Relaxed point defects in Bi2YO4Cl (P4/mmm)

Each is one defect in a periodic cell, named by the atoms that it adds and removes. Nearby atoms may have rearranged, and its site needn't be the most stable one. Unless it was free, the lattice is the bulk crystal's, which may come from another functional.

One Cl vacancy (Bi16Cl7O32Y8, charge +1), loosely relaxed in r2SCAN:
63
Lattice="-7.7205 -7.7205 0 7.7205 -7.7205 0 0 -7.7205 8.9808" pbc="T T T"
Y 0.001 -15.436 0.001
O 0.002 -13.513 1.382
O -1.932 -11.578 1.376
O 1.934 -11.582 1.375
O 0.003 -9.65 1.379
O 3.86 -9.653 1.374
O -3.854 -9.649 1.376
O -5.791 -7.716 1.376
O -1.931 -7.716 1.38
O 1.935 -7.718 1.383
O 5.793 -7.72 1.377
O -3.857 -5.783 1.374
O 0.001 -5.782 1.379
O 3.86 -5.782 1.374
O -1.934 -3.853 1.373
O 1.935 -3.852 1.374
O 0.002 -1.923 1.379
Bi -1.948 -13.488 2.467
Bi 1.953 -13.489 2.477
Bi -5.767 -9.665 2.471
Bi 5.772 -9.667 2.478
Bi -1.918 -9.638 2.498
Bi 1.925 -9.643 2.498
Bi -1.921 -5.793 2.497
Bi 1.924 -5.793 2.491
Cl 0.009 -19.27 4.478
Cl -3.84 -15.429 4.485
Cl 3.843 -15.44 4.479
Cl -3.858 -11.58 4.484
Cl -0.002 -11.609 4.484
Cl 3.858 -11.581 4.481
Cl 0.005 -7.715 4.485
Bi -1.948 -17.387 6.485
Bi 1.946 -17.384 6.495
Bi -5.8 -13.514 6.474
Bi -1.948 -13.489 6.497
Bi 1.948 -13.488 6.495
Bi 5.796 -13.51 6.469
Bi -1.924 -9.64 6.47
Bi 1.927 -9.64 6.469
O -0.001 -21.222 7.59
O -1.933 -19.294 7.594
O 1.936 -19.293 7.593
O -3.857 -17.369 7.594
O -0.002 -17.362 7.588
O 3.862 -17.371 7.592
O -5.787 -15.438 7.585
O -1.926 -15.438 7.59
O 1.931 -15.438 7.592
O 5.789 -15.436 7.586
O -3.861 -13.504 7.592
O 0.002 -13.511 7.587
O 3.862 -13.502 7.594
O -1.932 -11.578 7.592
O 1.938 -11.578 7.594
O 0.002 -9.651 7.588
Y -3.859 -19.297 8.976
Y 0.001 -19.295 8.973
Y -3.861 -15.436 8.974
Y 0.003 -15.437 8.967
Y 3.861 -15.436 8.974
Y -3.859 -11.578 8.973
Y 0.001 -11.579 8.975

One Y vacancy (Bi16Cl8O32Y7, charge -3), loosely relaxed in r2SCAN:
63
Lattice="-7.7205 -7.7205 0 7.7205 -7.7205 0 0 -7.7205 8.9808" pbc="T T T"
Y 3.859 -11.579 -0.001
Y 0.001 -3.785 0.003
O -1.95 -11.573 1.366
O 1.946 -11.574 1.365
O -3.852 -9.667 1.366
O -0.001 -9.651 1.371
O 3.852 -9.667 1.367
O -1.935 -7.718 1.372
O 1.931 -7.718 1.373
O -3.855 -5.771 1.367
O 0 -5.788 1.373
O 3.855 -5.771 1.366
O -1.95 -3.868 1.366
O 1.948 -3.867 1.366
O -0.001 -13.383 1.49
O -5.665 -7.719 1.49
O 5.663 -7.717 1.494
O -0.002 -2.054 1.494
Bi -1.888 -13.545 2.498
Bi 1.888 -13.547 2.493
Bi -1.947 -9.668 2.467
Bi 1.947 -9.668 2.463
Bi -5.83 -9.61 2.485
Bi 5.829 -9.609 2.489
Bi -1.948 -5.772 2.469
Bi 1.949 -5.771 2.469
Cl 0 -19.294 4.492
Cl 0.002 -15.451 4.481
Cl -3.866 -11.574 4.487
Cl 0.002 -11.577 4.491
Cl 3.862 -11.577 4.489
Cl -3.861 -7.722 4.488
Cl 0 -7.719 4.496
Cl 3.858 -7.725 4.484
Bi -1.952 -17.386 6.517
Bi 1.949 -17.386 6.521
Bi 5.83 -13.551 6.485
Bi -5.828 -13.549 6.485
Bi -1.951 -13.492 6.505
Bi 1.947 -13.492 6.512
Bi -1.891 -9.613 6.489
Bi 1.889 -9.612 6.487
O 0.001 -21.104 7.486
O -5.666 -15.44 7.483
O 5.666 -15.44 7.488
O 0 -9.777 7.489
O -1.947 -19.293 7.614
O 1.949 -19.292 7.613
O -3.857 -17.389 7.613
O -0.002 -17.371 7.603
O 3.857 -17.389 7.614
O -1.934 -15.438 7.608
O 1.935 -15.438 7.609
O -3.855 -13.492 7.614
O -0.003 -13.508 7.607
O 3.856 -13.492 7.613
O -1.947 -11.589 7.615
O 1.948 -11.59 7.613
Y 0 -19.372 8.979
Y -3.936 -15.44 8.976
Y 0 -15.441 8.979
Y 3.934 -15.441 8.979
Y 3.859 -11.578 8.98

One Y vacancy (Bi16Cl8O32Y7, charge -2, atomic moments summing to 0.9 μB), loosely relaxed in r2SCAN:
63
Lattice="-7.7205 -7.7205 0 7.7205 -7.7205 0 0 -7.7205 8.9808" pbc="T T T"
Y -0.001 -11.637 0
Y -0.001 -7.718 -0.001
Y 3.916 -7.719 0.003
Y 3.86 -3.86 -0.001
O -1.947 -11.57 1.372
O 1.945 -11.575 1.373
O -3.856 -9.661 1.37
O 0.002 -9.652 1.375
O 3.854 -9.665 1.371
O -1.934 -7.719 1.373
O 1.931 -7.719 1.377
O -3.856 -5.777 1.37
O 0.001 -5.786 1.375
O 3.854 -5.774 1.372
O -1.947 -3.867 1.37
O 1.944 -3.862 1.372
O -0.002 -13.391 1.489
O -5.678 -7.72 1.478
O 5.668 -7.721 1.495
O -0.003 -2.048 1.488
Bi -1.901 -13.535 2.502
Bi 1.901 -13.538 2.5
Bi -1.942 -9.658 2.474
Bi 1.943 -9.661 2.478
Bi -5.822 -9.62 2.504
Bi 5.821 -9.625 2.508
Bi -1.942 -5.778 2.473
Bi 1.941 -5.777 2.475
Cl -3.86 -15.436 4.488
Cl -0.004 -15.436 4.48
Cl -3.857 -11.58 4.489
Cl -0.003 -11.583 4.49
Cl 3.858 -11.584 4.489
Cl -3.858 -7.718 4.489
Cl 0 -7.719 4.499
Cl -0.001 -3.862 4.489
Bi -1.943 -17.383 6.501
Bi 1.941 -17.38 6.501
Bi -5.821 -13.534 6.474
Bi -1.944 -13.499 6.508
Bi 1.942 -13.5 6.506
Bi 5.82 -13.538 6.478
Bi -1.901 -9.621 6.479
Bi 1.9 -9.625 6.471
O 0.002 -21.111 7.491
O -5.668 -15.44 7.483
O 5.678 -15.44 7.5
O 0.002 -9.769 7.49
O -1.945 -19.295 7.608
O 1.946 -19.29 7.609
O -3.856 -17.386 7.608
O -0.002 -17.372 7.604
O 3.855 -17.381 7.609
O -1.933 -15.442 7.602
O 1.933 -15.441 7.607
O -3.856 -13.494 7.607
O -0.002 -13.507 7.603
O 3.856 -13.498 7.609
O -1.946 -11.584 7.606
O 1.947 -11.589 7.608
Y -3.916 -15.439 8.975
Y -3.861 -11.58 8.979
Y -0.001 -11.523 8.98

One interstitial O atom (Bi16Cl8O33Y8, charge -1, atomic moments summing to 0.9 μB), loosely relaxed in r2SCAN:
65
Lattice="-7.7205 -7.7205 0 7.7205 -7.7205 0 0 -7.7205 8.9808" pbc="T T T"
Y 3.81 -11.587 0.007
Y -3.911 -7.717 0.007
Y -0.02 -7.732 0.003
Y -0.02 -3.852 0.003
O -0.05 -13.513 1.371
O -1.91 -11.587 1.374
O 1.938 -11.441 1.44
O -3.846 -9.684 1.397
O 0.001 -9.631 1.388
O 3.875 -9.62 1.396
O -5.783 -7.863 1.44
O -1.932 -7.737 1.395
O 1.933 -7.701 1.363
O 5.811 -7.717 1.374
O -3.744 -5.792 1.398
O 0.002 -5.792 1.372
O 3.87 -5.793 1.386
O 1.932 -3.884 1.364
O -1.932 -3.848 1.395
O 0.001 -1.953 1.388
Bi 1.962 -13.512 2.347
Bi -1.943 -13.512 2.499
Bi -5.783 -9.711 2.53
Bi -1.92 -9.658 2.494
Bi 1.938 -9.593 2.53
Bi 5.8 -9.646 2.494
Bi -1.89 -5.792 2.515
Bi 1.936 -5.792 2.495
Cl -3.859 -15.413 4.485
Cl 0.003 -15.414 4.493
Cl 3.864 -15.424 4.477
Cl -3.858 -11.611 4.486
Cl 0.003 -11.612 4.493
Cl 3.864 -11.603 4.476
Cl 0.002 -7.703 4.501
Cl 0.002 -3.882 4.502
Bi 1.927 -17.313 6.449
Bi 1.927 -9.712 6.448
Bi -1.936 -17.367 6.483
Bi -1.911 -13.513 6.479
Bi 1.93 -13.513 6.483
Bi 5.756 -13.512 6.463
Bi -1.935 -9.659 6.485
Bi -5.819 -13.512 6.631
O 1.926 -19.161 7.538
O -5.794 -15.585 7.537
O -0.112 -21.233 7.582
O -1.924 -19.289 7.583
O -3.857 -17.394 7.59
O 3.864 -17.352 7.59
O -0.011 -17.34 7.582
O 5.797 -15.457 7.583
O -1.946 -15.438 7.604
O 1.933 -15.421 7.615
O -3.805 -13.512 7.606
O -0.005 -13.513 7.591
O 3.863 -13.513 7.606
O -1.945 -11.588 7.603
O 1.933 -11.605 7.615
O -0.01 -9.685 7.582
Y -3.836 -19.292 8.976
Y 0.054 -19.306 8.971
Y 3.885 -15.453 8.975
Y -7.667 -15.439 8.971
O -5.783 -13.514 8.978

One interstitial Cl atom (Bi16Cl9O32Y8, charge -1), loosely relaxed in r2SCAN:
65
Lattice="-7.7205 -7.7205 0 7.7205 -7.7205 0 0 -7.7205 8.9808" pbc="T T T"
O -1.936 -11.581 1.341
O 1.926 -11.553 1.331
O 0.02 -9.645 1.348
O 3.839 -9.645 1.346
O -5.797 -7.721 1.316
O 0.019 -5.796 1.342
O 3.84 -5.797 1.341
O -1.935 -3.858 1.34
O 1.926 -3.895 1.312
O -0.033 -13.518 1.365
O -3.839 -9.644 1.361
O -1.915 -7.72 1.355
O 1.928 -7.721 1.379
O 5.767 -7.72 1.362
O -3.841 -5.799 1.37
O -0.036 -1.925 1.356
Bi 1.922 -13.477 2.44
Bi -5.798 -9.693 2.43
Bi -1.962 -13.507 2.468
Bi -1.904 -9.657 2.466
Bi 5.76 -9.654 2.467
Bi 1.929 -9.638 2.48
Bi -1.901 -5.783 2.467
Bi 1.929 -5.803 2.474
Cl 0.005 -19.232 4.471
Cl 2.018 -15.46 4.464
Cl -0.836 -15.431 4.479
Cl 3.852 -11.658 4.471
Cl -0.001 -11.64 4.47
Cl -3.875 -11.495 4.472
Cl -2.894 -7.71 4.483
Cl 0.271 -7.716 4.466
Cl 3.67 -7.716 4.469
Bi -1.962 -17.376 6.48
Bi 1.919 -17.412 6.52
Bi -5.793 -13.52 6.475
Bi -1.965 -13.508 6.478
Bi 1.919 -13.479 6.511
Bi 5.818 -13.503 6.481
Bi -1.904 -9.658 6.482
Bi 1.929 -9.642 6.467
O 0.022 -21.236 7.608
O -1.933 -19.299 7.615
O 1.927 -19.332 7.634
O -3.885 -17.367 7.603
O -0.038 -17.364 7.592
O 3.881 -17.363 7.584
O -5.79 -15.441 7.564
O -1.956 -15.441 7.585
O 1.922 -15.441 7.627
O 5.808 -15.441 7.596
O -3.884 -13.515 7.609
O -0.036 -13.52 7.584
O 3.88 -13.521 7.577
O -1.934 -11.582 7.614
O 1.927 -11.556 7.616
O 0.024 -9.645 7.602
Y -0.011 -19.301 8.969
Y -3.864 -15.441 8.973
Y -0.007 -15.441 8.958
Y 3.859 -15.441 8.955
Y -3.857 -11.581 8.968
Y -0.012 -11.583 8.959
Y 3.864 -11.584 8.96
Y -0.004 -7.72 8.971

One interstitial Y atom (Bi16Cl8O32Y9, charge +3), loosely relaxed in r2SCAN:
65
Lattice="-7.7205 -7.7205 0 7.7205 -7.7205 0 0 -7.7205 8.9808" pbc="T T T"
O -1.939 -11.542 1.347
O 1.936 -11.539 1.346
O -3.815 -9.665 1.343
O 3.816 -9.661 1.345
O -3.821 -5.775 1.347
O 3.832 -5.786 1.343
O -1.943 -3.897 1.342
O 1.951 -3.907 1.344
O -0.001 -9.649 1.372
O -1.933 -7.717 1.375
O 1.93 -7.718 1.372
O 0.003 -5.786 1.377
O -0.001 -13.558 1.502
O -5.824 -7.726 1.501
O 5.842 -7.738 1.504
O 0.016 -1.902 1.515
Bi -2.148 -13.285 2.535
Bi 2.159 -13.278 2.533
Bi -5.553 -9.888 2.536
Bi 5.559 -9.875 2.531
Bi -1.874 -9.594 2.504
Bi 1.873 -9.592 2.502
Bi -1.873 -5.841 2.502
Bi 1.882 -5.847 2.504
Y 0.013 -15.449 2.585
Cl -3.852 -11.584 4.409
Cl 3.854 -11.582 4.407
Cl 0 -7.717 4.431
Cl 0.002 -11.598 4.451
Cl -3.878 -7.716 4.455
Cl 3.878 -7.725 4.455
Cl 0.002 -3.843 4.458
Cl -0.001 -15.438 5.109
Bi -5.761 -13.479 6.422
Bi 5.76 -13.48 6.423
Bi -1.959 -9.679 6.424
Bi 1.957 -9.677 6.427
Bi -1.934 -17.37 6.503
Bi 1.93 -17.372 6.502
Bi -1.934 -13.509 6.501
Bi 1.928 -13.508 6.504
O 0 -21.217 7.536
O -5.779 -15.437 7.538
O 5.779 -15.437 7.539
O -0.001 -9.659 7.543
O -1.928 -19.316 7.581
O 1.93 -19.314 7.583
O -3.877 -17.369 7.582
O -0.001 -17.389 7.622
O 3.876 -17.369 7.579
O -1.95 -15.44 7.622
O 1.949 -15.441 7.624
O -3.875 -13.51 7.583
O -0.003 -13.49 7.624
O 3.873 -13.511 7.578
O -1.928 -11.564 7.581
O 1.929 -11.565 7.582
Y 0 -7.714 8.62
Y -0.002 -15.439 8.949
Y -3.859 -11.579 8.886
Y 3.864 -11.583 8.884
Y -0.001 -19.31 8.958
Y -3.876 -15.439 8.964
Y 3.87 -15.441 8.956
Y 0.001 -11.566 8.964

One interstitial Bi atom (Bi17Cl8O32Y8, charge +5), loosely relaxed in r2SCAN:
65
Lattice="-7.7205 -7.7205 0 7.7205 -7.7205 0 0 -7.7205 8.9808" pbc="T T T"
Y -0.195 -11.381 0
Y 4.059 -11.383 0.006
Y 3.841 -7.701 0.001
Bi -5.793 -5.804 0.002
O 0.116 -13.516 1.347
O -5.785 -7.624 1.32
O -3.974 -5.783 1.347
O 1.922 -11.689 1.357
O -1.944 -11.577 1.405
O -3.845 -9.674 1.403
O -0.006 -9.627 1.405
O 3.867 -9.632 1.408
O -1.911 -7.726 1.403
O 1.932 -7.717 1.387
O 5.772 -7.728 1.403
O 0.005 -5.791 1.389
O 3.865 -5.791 1.39
O -1.91 -3.859 1.408
O 1.933 -3.856 1.388
O -0.006 -1.953 1.407
Bi -1.97 -13.513 2.496
Bi -5.785 -9.692 2.491
Bi 5.795 -9.651 2.55
Bi 1.93 -9.589 2.498
Bi -1.871 -5.795 2.496
Bi 1.937 -5.785 2.487
Bi -1.925 -9.651 2.556
Bi 1.937 -13.474 2.933
Cl 0.058 -11.641 4.437
Cl 3.804 -11.629 4.448
Cl -3.904 -15.39 4.526
Cl 0.041 -15.396 4.462
Cl 3.814 -15.398 4.469
Cl -7.668 -11.623 4.516
Cl -3.908 -11.64 4.535
Cl 0.054 -7.677 4.507
Bi -5.778 -13.508 6.054
Bi -1.925 -17.374 6.428
Bi -1.936 -9.657 6.422
Bi 1.933 -17.319 6.483
Bi -1.879 -13.514 6.48
Bi 1.931 -13.514 6.49
Bi 5.742 -13.518 6.485
Bi 1.929 -9.701 6.483
O 0.111 -21.238 7.638
O 1.936 -19.415 7.643
O -1.943 -19.3 7.572
O -3.849 -17.397 7.568
O -0.003 -17.354 7.575
O 3.868 -17.353 7.575
O 5.771 -15.453 7.571
O -1.905 -15.448 7.571
O 1.934 -15.442 7.591
O -5.787 -15.342 7.622
O -3.973 -13.518 7.635
O 0.002 -13.511 7.589
O 3.863 -13.513 7.59
O -1.912 -11.58 7.577
O 1.934 -11.582 7.591
O -0.01 -9.677 7.571
Y -3.658 -15.651 8.975
Y 0.024 -15.42 8.979
Y 0.023 -11.604 8.979
Y 3.843 -11.605 8.979
Y -0.201 -7.931 8.974

O in place of one Cl atom (Bi16Cl7O33Y8, charge -1), loosely relaxed in r2SCAN:
64
Lattice="-7.7205 -7.7205 0 7.7205 -7.7205 0 0 -7.7205 8.9808" pbc="T T T"
Y -0.01 -7.716 0.029
O -3.873 -9.652 1.348
O -3.871 -5.78 1.348
O 0.014 -13.512 1.378
O -1.943 -11.599 1.351
O 1.925 -11.57 1.396
O -0.011 -9.655 1.369
O 3.848 -9.643 1.391
O -5.793 -7.713 1.381
O -1.945 -7.717 1.383
O 1.916 -7.718 1.405
O 5.8 -7.719 1.367
O -0.014 -5.78 1.368
O 3.848 -5.792 1.389
O 1.924 -3.868 1.406
O -1.944 -3.832 1.35
O 0.014 -1.922 1.373
Bi -1.947 -13.489 2.468
Bi 1.936 -13.505 2.49
Bi -1.948 -9.662 2.472
Bi 5.775 -9.666 2.474
Bi -5.788 -9.646 2.485
Bi 1.921 -9.649 2.505
Bi -1.948 -5.768 2.474
Bi 1.92 -5.788 2.505
Cl -3.827 -15.434 4.448
Cl -3.835 -11.618 4.424
Cl 3.887 -11.534 4.423
Cl -3.734 -7.72 4.441
Cl -0.01 -7.716 4.429
Cl 0.014 -19.241 4.468
Cl 0.004 -11.634 4.466
O 0.79 -15.446 5.222
Bi 1.757 -17.141 6.319
Bi 1.755 -13.765 6.304
Bi -1.935 -17.341 6.462
Bi -5.83 -13.485 6.496
Bi -1.937 -13.531 6.469
Bi 5.73 -13.503 6.471
Bi 1.894 -9.667 6.5
Bi -1.986 -9.647 6.472
O -0.061 -21.238 7.591
O 1.905 -19.391 7.644
O -1.937 -19.251 7.563
O -0.009 -17.356 7.59
O 3.891 -17.361 7.608
O -3.839 -17.335 7.551
O -5.813 -15.439 7.616
O -1.922 -15.434 7.618
O 5.781 -15.432 7.564
O -3.85 -13.533 7.553
O 0.001 -13.521 7.585
O 3.879 -13.516 7.601
O -1.932 -11.627 7.563
O -0.07 -9.632 7.589
O 1.96 -15.446 7.689
O 1.908 -11.456 7.663
Y 0.014 -19.303 8.942
Y 3.818 -19.272 8.905
Y 0.019 -11.572 8.94
Y 3.813 -11.602 8.904
Y -3.871 -15.437 8.957
Y 3.872 -15.436 8.959
Y 7.699 -15.436 8.957

O in place of one Y atom (Bi16Cl8O33Y7, charge +1, atomic moments summing to 1.7 μB), loosely relaxed in r2SCAN:
64
Lattice="-7.7205 -7.7205 0 7.7205 -7.7205 0 0 -7.7205 8.9808" pbc="T T T"
Y 3.842 -11.6 0.011
Y -0.012 -7.734 0.036
Y 3.845 -3.874 0.018
Y 3.799 -7.725 0.097
Y -0.003 -3.918 0.091
O -1.94 -11.619 1.347
O 3.809 -9.692 1.344
O -3.906 -9.649 1.349
O -1.969 -3.915 1.341
O 1.91 -11.616 1.408
O -0.008 -9.669 1.388
O -1.95 -7.726 1.382
O 1.916 -7.726 1.426
O 5.658 -7.731 1.417
O -3.896 -5.815 1.405
O -0.007 -5.804 1.421
O 3.813 -5.785 1.401
O 1.929 -3.902 1.405
O -0.01 -2.054 1.411
O 0.021 -13.485 1.471
O -5.776 -7.697 1.463
Bi -1.953 -9.669 2.445
Bi 5.815 -9.629 2.445
Bi -1.927 -13.591 2.486
Bi -5.871 -9.658 2.485
Bi 1.91 -9.685 2.495
Bi -1.967 -5.813 2.505
Bi 1.915 -5.805 2.543
Bi 1.919 -13.511 2.564
Cl 3.866 -15.471 4.55
Cl -0.01 -15.447 4.521
Cl -0.024 -11.574 4.548
Cl 7.669 -11.592 4.528
Cl 3.84 -7.777 4.529
Cl -0.01 -7.738 4.507
Cl -3.842 -11.559 4.573
Cl 3.865 -11.572 4.568
Bi -2.183 -9.903 6.215
Bi -1.881 -17.323 6.449
Bi 5.838 -13.322 6.412
Bi 2.118 -9.604 6.418
Bi 1.873 -17.36 6.493
Bi -1.918 -13.564 6.484
Bi -5.828 -13.542 6.499
Bi 1.933 -13.51 6.532
O -0.033 -21.103 7.49
O 3.887 -17.32 7.528
O -5.664 -15.472 7.488
O -1.885 -11.556 7.529
O 1.959 -19.261 7.623
O -1.951 -19.246 7.561
O -3.803 -17.391 7.561
O -0.014 -17.372 7.62
O 5.997 -15.617 7.571
O -1.928 -15.451 7.616
O 1.914 -15.444 7.641
O 3.944 -13.576 7.619
O -3.821 -13.484 7.618
O -0.007 -13.526 7.637
O 1.873 -11.507 7.62
O -0.16 -9.462 7.554
O -0.456 -8.191 7.993
Y 0.016 -19.346 8.968
Y -3.901 -15.425 8.954

O in place of one Y atom (Bi16Cl8O33Y7, charge -1), loosely relaxed in r2SCAN:
64
Lattice="-7.7205 -7.7205 0 7.7205 -7.7205 0 0 -7.7205 8.9808" pbc="T T T"
Y 0.002 -11.65 0.015
Y 3.841 -11.6 0.013
Y -3.931 -7.719 0.014
Y -0.015 -7.735 0.021
Y 3.845 -3.875 0.002
Y 3.861 -7.731 0.077
Y -0.011 -3.859 0.074
O -1.965 -11.587 1.338
O -3.868 -9.686 1.338
O 3.831 -9.685 1.344
O -1.965 -3.891 1.344
O 1.939 -11.595 1.37
O -0.004 -9.667 1.387
O -1.948 -7.727 1.385
O 1.929 -7.732 1.398
O -3.873 -5.781 1.37
O -0.01 -5.792 1.396
O 3.828 -5.779 1.365
O 1.939 -3.892 1.365
O -0.012 -13.394 1.496
O -5.674 -7.73 1.494
O 5.633 -7.722 1.486
O -0.002 -2.085 1.481
Bi -1.959 -9.68 2.45
Bi -1.9 -13.553 2.487
Bi 1.873 -13.568 2.503
Bi 1.93 -9.695 2.484
Bi -5.832 -9.62 2.482
Bi 5.821 -9.621 2.472
Bi -1.974 -5.791 2.482
Bi 1.933 -5.787 2.495
Cl -0.002 -15.443 4.503
Cl -3.857 -11.575 4.55
Cl 7.675 -11.595 4.523
Cl 3.843 -7.765 4.522
Cl 0.005 -7.717 4.483
Cl 3.895 -15.475 4.585
Cl 3.856 -11.585 4.551
Cl -0.036 -11.548 4.586
Bi -2.118 -9.835 6.285
Bi 5.865 -13.417 6.434
Bi 2.026 -9.577 6.431
Bi -1.925 -17.366 6.476
Bi 1.878 -17.377 6.5
Bi -1.939 -13.56 6.498
Bi -5.817 -13.537 6.483
Bi 1.931 -13.509 6.525
O -0.004 -21.077 7.476
O 3.865 -17.339 7.539
O 5.921 -15.583 7.536
O -5.635 -15.447 7.472
O -1.901 -11.572 7.541
O -0.143 -9.522 7.527
O -1.961 -19.284 7.57
O 1.959 -19.272 7.613
O -3.842 -17.405 7.57
O -0.023 -17.38 7.621
O -1.939 -15.461 7.62
O 1.911 -15.451 7.633
O 3.916 -13.582 7.595
O -3.834 -13.483 7.614
O -0.013 -13.529 7.631
O 1.862 -11.526 7.596
O -0.504 -8.232 8.141

O in place of one Y atom (Bi16Cl8O33Y7, charge -3), loosely relaxed in r2SCAN:
64
Lattice="-7.7205 -7.7205 0 7.7205 -7.7205 0 0 -7.7205 8.9808" pbc="T T T"
Y -3.851 -11.599 0.018
Y 3.85 -11.577 0.01
Y -3.95 -7.738 -0.001
Y 0.001 -7.72 0.024
Y 3.838 -7.732 0.126
O -1.939 -3.885 1.345
O -1.929 -11.578 1.354
O 1.929 -11.596 1.374
O -3.861 -9.685 1.382
O 0.003 -9.661 1.38
O 3.822 -9.7 1.398
O -1.946 -7.73 1.376
O -3.861 -5.773 1.367
O 0.004 -5.797 1.387
O 3.829 -5.764 1.4
O 1.938 -3.869 1.385
O -0.005 -13.428 1.463
O -5.66 -7.732 1.486
O 1.902 -7.729 1.452
O 0.005 -2.051 1.465
O 5.601 -7.739 1.587
Bi 1.877 -13.569 2.491
Bi -1.88 -13.55 2.503
Bi -1.951 -9.679 2.47
Bi 1.919 -9.7 2.507
Bi -5.837 -9.616 2.496
Bi 5.845 -9.642 2.497
Bi -1.959 -5.781 2.467
Bi 1.93 -5.757 2.514
Cl -0.013 -11.633 4.391
Cl -0.016 -15.454 4.487
Cl -3.832 -15.442 4.514
Cl 3.881 -15.43 4.53
Cl -7.705 -11.563 4.48
Cl -3.877 -11.598 4.485
Cl 3.882 -11.597 4.472
Cl 0.014 -7.741 4.487
Bi 5.834 -13.382 6.433
Bi 1.991 -9.676 6.432
Bi 1.99 -17.364 6.532
Bi -1.912 -17.35 6.511
Bi -5.81 -13.587 6.472
Bi -1.949 -13.525 6.515
Bi 1.959 -13.491 6.521
Bi -1.846 -9.764 6.455
O 0.107 -10.159 7.233
O 0.031 -21.049 7.426
O -5.686 -15.504 7.46
O -1.933 -19.277 7.603
O 1.992 -19.271 7.607
O -3.799 -17.387 7.631
O 0.009 -17.372 7.616
O 3.898 -17.314 7.62
O -1.916 -15.435 7.621
O -3.865 -13.529 7.622
O -0.008 -13.502 7.617
O 3.835 -13.464 7.58
O -1.995 -11.621 7.61
O 2.042 -11.616 7.639
O 1.919 -15.429 7.658
O 5.543 -14.989 7.807
O -1.179 -8.33 7.865
Y 0.024 -19.383 8.979
Y 0.027 -11.533 8.979

O in place of one Y atom (Bi16Cl8O33Y7, charge -2, atomic moments summing to 0.9 μB), loosely relaxed in r2SCAN:
64
Lattice="-7.7205 -7.7205 0 7.7205 -7.7205 0 0 -7.7205 8.9808" pbc="T T T"
Y 0.022 -11.645 0.019
Y 3.844 -11.599 0.023
Y -3.95 -7.725 0.005
Y 0.008 -7.72 0.022
Y 3.859 -3.866 0.004
Y 0.032 -3.84 0.016
Y 3.849 -7.725 0.092
O -1.948 -11.564 1.347
O -1.941 -3.89 1.339
O 1.938 -11.588 1.384
O -3.864 -9.667 1.364
O 0.009 -9.657 1.387
O 3.83 -9.683 1.379
O -1.937 -7.72 1.371
O 1.927 -7.728 1.429
O -3.866 -5.783 1.38
O 0.015 -5.793 1.388
O 3.826 -5.764 1.367
O 1.941 -3.866 1.369
O -0.002 -2.038 1.435
O -0.013 -13.408 1.482
O -5.7 -7.716 1.469
O 5.625 -7.702 1.535
Bi 1.873 -13.569 2.509
Bi -1.889 -13.525 2.505
Bi -1.954 -9.659 2.47
Bi 1.931 -9.693 2.51
Bi -5.842 -9.598 2.481
Bi 5.841 -9.623 2.474
Bi -1.959 -5.785 2.472
Bi 1.94 -5.762 2.498
Cl 0 -19.286 4.504
Cl -3.844 -15.429 4.504
Cl -0.011 -15.447 4.476
Cl -0.051 -11.59 4.49
Cl 3.896 -11.596 4.487
Cl -3.828 -11.546 4.545
Cl -3.829 -7.731 4.511
Cl -0.002 -7.724 4.523
Bi 5.875 -13.339 6.408
Bi -1.927 -9.829 6.449
Bi 2.006 -9.625 6.411
Bi 1.964 -17.376 6.518
Bi -1.911 -17.333 6.487
Bi -5.822 -13.569 6.484
Bi -1.94 -13.562 6.496
Bi 1.977 -13.512 6.503
O 0.09 -9.943 7.33
O 0.002 -21.104 7.485
O -5.694 -15.477 7.47
O 5.617 -15.274 7.541
O -1.923 -19.252 7.588
O 1.962 -19.277 7.619
O -3.823 -17.386 7.603
O 0.008 -17.358 7.608
O 3.893 -17.369 7.611
O -1.926 -15.448 7.626
O -3.851 -13.515 7.617
O 0.001 -13.525 7.601
O 3.913 -13.51 7.571
O -1.952 -11.633 7.588
O 1.99 -11.62 7.601
O 1.95 -15.438 7.65
O -1.232 -8.452 8.224

O in place of one Bi atom (Bi15Cl8O33Y8, charge +1), loosely relaxed in r2SCAN:
64
Lattice="-7.7205 -7.7205 0 7.7205 -7.7205 0 0 -7.7205 8.9808" pbc="T T T"
Y -3.846 -11.569 0.014
Y -0.007 -7.72 0
Y 7.707 -7.722 0
O -0.255 -13.543 1.119
O -5.827 -8.046 1.072
O -1.914 -11.505 1.432
O 0.121 -9.673 1.369
O 3.729 -9.72 1.358
O -3.769 -9.644 1.435
O 5.707 -7.839 1.426
O -1.97 -7.575 1.374
O 3.922 -5.763 1.365
O -2.023 -4.018 1.366
O 1.962 -3.803 1.362
O -0.127 -2.03 1.432
O 1.991 -11.824 1.497
O 1.963 -7.649 1.463
O 0.083 -5.756 1.468
O -4.192 -5.715 1.542
O 2.331 -13.031 2.079
Bi -1.839 -13.535 2.46
Bi 5.731 -9.707 2.526
Bi -5.809 -9.585 2.45
Bi -1.916 -9.645 2.529
Bi 2.039 -5.692 2.537
Bi 1.935 -9.489 2.585
Bi -1.743 -5.792 2.611
Cl 0.084 -7.675 4.445
Cl -0.089 -15.535 4.529
Cl -3.788 -11.516 4.495
Cl 3.82 -7.757 4.458
Cl -0.004 -3.881 4.483
Cl 3.872 -15.479 4.572
Cl -0.026 -11.558 4.554
Cl 3.835 -11.585 4.615
Bi 1.928 -13.51 6.446
Bi -1.944 -17.38 6.471
Bi 1.904 -17.35 6.518
Bi -5.768 -13.479 6.481
Bi -1.919 -13.531 6.52
Bi 5.74 -13.514 6.461
Bi 1.916 -9.687 6.481
Bi -1.911 -9.623 6.453
O 0.015 -21.216 7.464
O -5.782 -15.403 7.476
O -1.954 -19.33 7.617
O -3.896 -17.382 7.621
O -0.04 -17.382 7.599
O 3.886 -17.352 7.574
O -1.94 -15.482 7.597
O 1.91 -15.457 7.639
O 5.784 -15.415 7.595
O -0.025 -13.53 7.637
O 3.829 -13.52 7.595
O 1.913 -11.612 7.598
O -1.908 -11.549 7.574
O 0.016 -9.649 7.603
O 1.932 -19.277 7.705
O -3.823 -13.508 7.714
Y -3.797 -11.518 8.871
Y -0.083 -19.354 8.953
Y -3.914 -15.513 8.961
Y 3.871 -15.435 8.975
Y 0.002 -11.575 8.975
